HfTi2Pt2NiAl3 (Amm2)

HfTi2Pt2NiAl3 was built from Hf3Pt2NiAl3 (P-62m; itself a constructed crystal) by replacing 66.7% of the Hf by Ti in an ordered pattern.

Method
r2SCAN: meta-GGA DFT, gave the structure
PBEsol: plane-wave DFT, relaxed for itself
PET-OMat-S: machine-learned potential, relaxed for itself

Computing times, on virtual CPUs of a shared AMD EPYC server
Method | k-points | One run
r2SCAN | 5×5×9 | 78 s on 1 CPU
PBEsol | 5×5×9 | 57 s on 1 CPU
r2SCAN (second run) | 5×5×9 | 45 s on 1 CPU
PET-OMat-S | n/a | under 1 s on 1 CPU
One run is the wall time to compute the 9-atom cell from scratch, at fixed geometry with those k-points, plus any analysis of its bands, orbitals and charges, which differs between methods.

A machine-learned potential finds that this structure, once disturbed, distorts and gains at least 10 meV per atom. The properties listed below are for a state with no moment on Ni. The density of states is a broadened average over interpolated bands, and can be 20% or more from the value at the Fermi level itself.

Structure
The crystal is orthorhombic, Amm2 (No. 38), with a = 3.357 Å, b = 12.113 Å, c = 6.956 Å. Its sites are Al 4e (1/2, 0.3724, 0.379), 2b (1/2, 0, 0.247); Ni 2a (0, 0, 0.001); Ti 4d (0, 0.1953, 0.196); Hf 2a (0, 0, 0.605); Pt 4e (1/2, 0.1693, 0.499).

Properties
Formation energy (eV/atom): r2SCAN gives −0.886, PBEsol gives −0.830, PET-OMat-S gives −0.830
Volume per atom (Å³): r2SCAN gives 15.71, PBEsol gives 15.47, PET-OMat-S gives 15.94
Bulk modulus (GPa): r2SCAN gives 167, PBEsol gives 166, PET-OMat-S gives 147
Density of states within 0.4 eV of E_F (states/eV per atom): r2SCAN gives 0.51, PBEsol gives 0.56
Shear modulus (GPa): r2SCAN gives 72, PBEsol gives 72, PET-OMat-S gives 67

It has no band gap in r2SCAN.

Stability
At 0 K, PBEsol finds no imaginary vibration at the zone centre, though PET-OMat-S finds it unstable, with imaginary vibration in a supercell of 36 atoms (down to 58i cm⁻¹).